Relaxed structures: F-43m CdSe(111)A on R-3c Ga2O3(0001)

4 cells of CdSe(111)A on 3 of Ga2O3(0001), with [01-1] along [10-10]; the film is strained by −0.1% and −0.1% in the plane and +0.1% along its normal. The learned potential PET-MAD placed the film on the substrate, for up to three pairs of terminations. DFT then relaxed up to 6 Å on each side of the interface, with the rest of the substrate held and the rest of the film rigid, and the same atoms of each slab alone.

The interface (28 Cd, 48 Ga, 72 O and 28 Se atoms), relaxed in r2SCAN+rVV10:
176
Lattice="0 8.6351 0 -7.4782 -4.3175 0 0 0 56" pbc="T T F"
Ga -2.493 -1.439 6.854
Ga -4.986 2.878 6.854
Ga 0 2.878 6.854
O -5.712 -1.377 6.987
O -3.431 0.06 6.988
O -5.817 1.317 6.989
O -0.831 1.317 6.989
O -3.219 2.94 6.987
O -5.924 4.377 6.988
O -0.939 4.377 6.988
O -3.324 5.635 6.989
O -0.726 7.258 6.987
Ga -4.987 -2.879 7.877
Ga -2.494 1.438 7.877
Ga -0.001 5.756 7.877
Ga -4.986 0 8.231
Ga -0.001 0 8.231
Ga -2.493 4.318 8.231
O -6.526 -2.884 9.228
O -4.22 -1.541 9.227
O -6.703 0.106 9.227
O -1.718 0.107 9.227
O -4.033 1.434 9.228
O -6.713 2.776 9.227
O -1.727 2.776 9.227
O -4.21 4.424 9.227
O -1.54 5.751 9.228
Ga -2.494 -1.439 10.084
Ga -4.986 2.879 10.084
Ga -0.001 2.879 10.084
Ga -4.986 -2.878 10.647
Ga -2.493 1.44 10.647
Ga 0 5.757 10.647
O -5.966 -1.439 11.478
O -3.249 -0.129 11.478
O -5.742 1.568 11.478
O -0.756 1.568 11.478
O -3.473 2.878 11.478
O -5.742 4.188 11.478
O -0.756 4.188 11.478
O -3.249 5.886 11.478
O -0.98 7.196 11.478
Ga -4.986 0 12.302
Ga 0 0 12.302
Ga -2.493 4.318 12.302
Ga -2.493 -1.439 12.891
Ga -4.986 2.878 12.891
Ga 0 2.878 12.891
O -6.722 -3.008 13.715
O -4.229 -1.31 13.715
O -6.498 0 13.715
O -1.513 0 13.715
O -4.229 1.31 13.715
O -6.722 3.008 13.715
O -1.736 3.008 13.715
O -4.005 4.318 13.715
O -1.736 5.628 13.715
Ga -4.986 -2.878 14.539
Ga -2.493 1.439 14.539
Ga 0 5.757 14.539
Ga -4.986 0 15.127
Ga 0 0 15.127
Ga -2.493 4.318 15.127
O -5.742 -1.568 15.952
O -3.249 0.129 15.952
O -5.966 1.439 15.952
O -0.98 1.439 15.952
O -3.249 2.749 15.952
O -5.742 4.447 15.952
O -0.756 4.447 15.952
O -3.473 5.757 15.952
O -0.756 7.067 15.952
Ga -2.493 -1.439 16.776
Ga -4.986 2.878 16.776
Ga 0 2.878 16.776
Ga -4.986 -2.878 17.364
Ga -2.493 1.439 17.364
Ga 0 5.757 17.364
O -6.725 -2.761 18.182
O -4.007 -1.439 18.183
O -6.706 -0.126 18.184
O -1.734 -0.127 18.181
O -4.236 1.565 18.181
O -6.497 2.889 18.18
O -1.52 2.89 18.181
O -4.22 4.184 18.18
O -1.735 5.885 18.182
Ga -4.973 -0.004 19.018
Ga -0.008 -0.004 19.015
Ga -2.492 4.328 19.014
Ga -7.475 -1.436 19.551
Ga -2.489 -1.438 19.597
Ga -4.984 2.881 19.555
O -5.765 -1.336 20.437
O -3.459 0.02 20.406
O -0.762 1.349 20.427
O -0.941 4.311 20.431
O -3.267 5.631 20.407
O -0.741 7.306 20.404
O -5.758 1.357 20.464
O -3.274 2.97 20.457
O -5.914 4.314 20.464
Ga -2.489 1.429 21.426
Ga -4.967 5.765 21.435
Ga -0.009 5.766 21.431
Ga -4.971 -0.002 21.784
Ga -2.49 4.329 21.779
Ga -0.003 8.632 21.776
O -4.243 -1.506 22.619
O -1.671 0.122 22.6
O -1.552 5.712 22.61
O -6.538 -2.945 22.682
Ga -7.475 -1.437 22.665
O -6.637 0.127 22.683
O -4.045 1.372 22.705
O -6.758 2.827 22.705
O -1.771 2.822 22.682
Ga -4.982 2.881 22.657
O -4.14 4.445 22.708
Ga -2.485 -1.434 23.015
Se -2.406 -1.377 25.414
Cd -3.564 0.661 26.732
Cd -3.572 5.237 26.726
Cd -0.05 7.255 26.721
Se -4.884 2.952 27.377
Cd -7.378 -1.37 27.708
Se -1.151 0.767 27.945
Se -1.155 5.123 27.949
Se -4.867 -1.363 27.955
Cd -4.867 2.955 30.241
Cd -4.863 -1.361 30.56
Cd -1.127 0.795 30.553
Cd -1.127 5.117 30.555
Se -6.11 -3.518 31.357
Se -2.371 -1.359 31.357
Se -6.11 0.8 31.357
Se -2.371 2.958 31.357
Cd -6.11 -3.518 34.006
Cd -2.371 -1.359 34.006
Cd -6.11 0.8 34.006
Cd -2.371 2.958 34.006
Se -7.357 -1.359 34.889
Se -3.617 0.8 34.889
Se -7.357 2.958 34.889
Se -3.617 5.117 34.889
Cd -7.357 -1.359 37.538
Cd -3.617 0.8 37.538
Cd -7.357 2.958 37.538
Cd -3.617 5.117 37.538
Se -4.864 -1.359 38.421
Se -1.125 0.8 38.421
Se -4.864 2.958 38.421
Se -1.125 5.117 38.421
Cd -4.864 -1.359 41.07
Cd -1.125 0.8 41.07
Cd -4.864 2.958 41.07
Cd -1.125 5.117 41.07
Se -6.11 -3.518 41.953
Se -2.371 -1.359 41.953
Se -6.11 0.8 41.953
Se -2.371 2.958 41.953
Cd -6.117 0.806 44.602
Cd -2.372 2.953 44.588
Cd -6.12 5.097 44.602
Cd -2.355 7.268 44.602
Se -7.346 -1.366 45.494
Se -3.622 0.782 45.495
Se -7.356 2.951 45.453
Se -3.625 5.12 45.497
Cd -3.368 1.225 48.085
Cd -0.375 2.947 48.085
Cd -7.355 2.954 48.11
Cd -3.367 4.68 48.087
Se -1.096 0.74 49.184
Se -4.921 2.953 49.178
Se -1.09 5.16 49.177

The strained slab of F-43m CdSe(111)A alone (28 Cd and 28 Se atoms), relaxed in r2SCAN+rVV10:
56
Lattice="0 8.6351 0 -7.4782 -4.3175 0 0 0 38.4" pbc="T T F"
Se -2.348 -1.349 7.179
Cd -3.47 0.591 8.76
Cd -3.469 5.34 8.755
Cd -0.111 7.286 8.766
Se -4.844 2.966 9.376
Cd -7.328 -1.346 9.81
Se -4.817 -1.354 10.003
Se -1.114 0.797 10.002
Se -1.116 5.142 10.004
Cd -4.84 2.963 12.2
Cd -4.838 -1.354 12.619
Cd -1.101 0.803 12.618
Cd -1.101 5.123 12.62
Se -6.087 -3.513 13.394
Se -2.348 -1.354 13.394
Se -6.087 0.805 13.394
Se -2.348 2.964 13.394
Cd -6.087 -3.513 16.043
Cd -2.348 -1.354 16.043
Cd -6.087 0.805 16.043
Cd -2.348 2.964 16.043
Se -7.334 -1.354 16.926
Se -3.594 0.805 16.926
Se -7.334 2.964 16.926
Se -3.594 5.122 16.926
Cd -7.334 -1.354 19.575
Cd -3.594 0.805 19.575
Cd -7.334 2.964 19.575
Cd -3.594 5.122 19.575
Se -4.841 -1.354 20.458
Se -1.102 0.805 20.458
Se -4.841 2.964 20.458
Se -1.102 5.122 20.458
Cd -4.841 -1.354 23.107
Cd -1.102 0.805 23.107
Cd -4.841 2.964 23.107
Cd -1.102 5.122 23.107
Se -6.087 -3.513 23.989
Se -2.348 -1.354 23.989
Se -6.087 0.805 23.989
Se -2.348 2.964 23.989
Cd -6.094 0.811 26.639
Cd -2.349 2.958 26.625
Cd -6.097 5.102 26.639
Cd -2.332 7.273 26.639
Se -7.323 -1.36 27.531
Se -3.599 0.788 27.532
Se -7.333 2.956 27.49
Se -3.602 5.125 27.534
Cd -3.345 1.23 30.122
Cd -7.332 2.959 30.147
Cd -0.352 2.952 30.122
Cd -3.344 4.686 30.124
Se -1.073 0.745 31.221
Se -4.898 2.958 31.215
Se -1.067 5.165 31.214
